Relaxed structures: YNiSn

Films of YNiSn with (10-10) faces were cut to different thicknesses. Each has the bulk's composition, and bare surfaces. The in-plane lattice was held at the bulk's, and all atoms relaxed.

YNiSn (P-62m), relaxed in PBEsol:
{"group": "P-62m", "cell": {"a": 7.192, "c": 3.874}, "sites": [["Ni", "1a", 0, 0, 0], ["Ni", "2d", "1/3", "2/3", 0.5], ["Sn", "3g", 0, 0.7438, 0.5], ["Y", "3f", 0, 0.4081, 0]]}

The (10-10) surface of YNiSn (P-62m), 6.2 Å film, relaxed in r2SCAN:
9
Lattice="7.2516 0 0 0 3.9185 0 0 0 18.0806" pbc="T T F"
Y 2.098 0 6.596
Ni 0.019 1.959 7.222
Sn 4.594 1.959 7.22
Ni 3.601 0 9.04
Y 6.494 0 9.04
Sn 1.863 1.959 9.04
Ni 0.019 1.959 10.859
Sn 4.594 1.959 10.86
Y 2.098 0 11.485

The (10-10) surface of YNiSn (P-62m), 6.2 Å film, relaxed in PBEsol:
9
Lattice="7.1926 0 0 0 3.874 0 0 0 18.0806" pbc="T T F"
Y 2.055 0 6.604
Ni 0.019 1.937 7.227
Sn 4.555 1.937 7.238
Ni 3.592 0 9.04
Y 6.466 0 9.04
Sn 1.858 1.937 9.04
Sn 4.555 1.937 10.843
Ni 0.019 1.937 10.854
Y 2.055 0 11.476

The (10-10) surface of YNiSn (P-62m), 12.5 Å film, relaxed in r2SCAN:
18
Lattice="7.2516 0 0 0 3.9185 0 0 0 24.3057" pbc="T T F"
Y 2.09 0 6.611
Ni 0.033 1.959 7.17
Sn 4.585 1.959 7.229
Ni 3.615 0 9.011
Y 6.546 0 8.986
Sn 1.808 1.959 9.075
Sn 4.553 1.959 10.601
Ni 0.003 1.959 11.085
Y 2.148 0 11.601
Y 5.774 0 12.704
Ni 3.629 1.959 13.22
Sn 0.927 1.959 13.705
Sn 5.434 1.959 15.231
Y 2.92 0 15.32
Ni 7.241 0 15.295
Sn 0.96 1.959 17.077
Ni 3.658 1.959 17.136
Y 5.716 0 17.695

The (10-10) surface of YNiSn (P-62m), 12.5 Å film, relaxed in PBEsol:
18
Lattice="7.1926 0 0 0 3.874 0 0 0 24.3057" pbc="T T F"
Y 2.045 0 6.639
Ni 0.027 1.937 7.202
Sn 4.545 1.937 7.255
Ni 3.594 0 9.031
Y 6.503 0 9.009
Sn 1.795 1.937 9.098
Sn 4.523 1.937 10.614
Ni 0.008 1.937 11.1
Y 2.134 0 11.607
Y 5.73 0 12.698
Ni 3.604 1.937 13.205
Sn 0.927 1.937 13.692
Sn 5.391 1.937 15.207
Y 2.907 0 15.297
Ni 7.19 0 15.274
Sn 0.949 1.937 17.051
Ni 3.623 1.937 17.104
Y 5.641 0 17.667

The (10-10) surface of YNiSn (P-62m), 18.7 Å film, relaxed in r2SCAN:
27
Lattice="7.2516 0 0 0 3.9185 0 0 0 30.5308" pbc="T T F"
Y 2.09 0 6.576
Ni 0.029 1.959 7.136
Sn 4.584 1.959 7.201
Ni 3.616 0 8.98
Y 6.547 0 8.955
Sn 1.81 1.959 9.043
Sn 4.557 1.959 10.574
Ni 0.003 1.959 11.066
Y 2.16 0 11.563
Y 5.763 0 12.694
Ni 3.627 1.959 13.175
Sn 0.922 1.959 13.66
Y 2.958 0 15.265
Ni 7.25 0 15.265
Sn 5.395 1.959 15.265
Sn 0.922 1.959 16.87
Ni 3.627 1.959 17.356
Y 5.763 0 17.836
Y 2.16 0 18.968
Ni 0.003 1.959 19.465
Sn 4.557 1.959 19.957
Sn 1.81 1.959 21.488
Ni 3.616 0 21.55
Y 6.547 0 21.576
Sn 4.584 1.959 23.33
Ni 0.029 1.959 23.395
Y 2.09 0 23.955

The (10-10) surface of YNiSn (P-62m), 18.7 Å film, relaxed in PBEsol:
27
Lattice="7.1926 0 0 0 3.874 0 0 0 30.5308" pbc="T T F"
Y 2.042 0 6.628
Ni 0.022 1.937 7.193
Sn 4.544 1.937 7.249
Ni 3.592 0 9.027
Y 6.502 0 9.003
Sn 1.792 1.937 9.092
Sn 4.526 1.937 10.612
Ni 0.006 1.937 11.105
Y 2.144 0 11.595
Y 5.719 0 12.713
Ni 3.602 1.937 13.191
Sn 0.92 1.937 13.671
Ni 0.003 0 15.265
Y 2.942 0 15.265
Sn 5.353 1.937 15.265
Sn 0.92 1.937 16.86
Ni 3.602 1.937 17.339
Y 5.719 0 17.818
Y 2.144 0 18.935
Ni 0.006 1.937 19.425
Sn 4.526 1.937 19.919
Sn 1.792 1.937 21.439
Ni 3.592 0 21.504
Y 6.502 0 21.528
Ni 0.022 1.937 23.338
Sn 4.544 1.937 23.282
Y 2.042 0 23.903
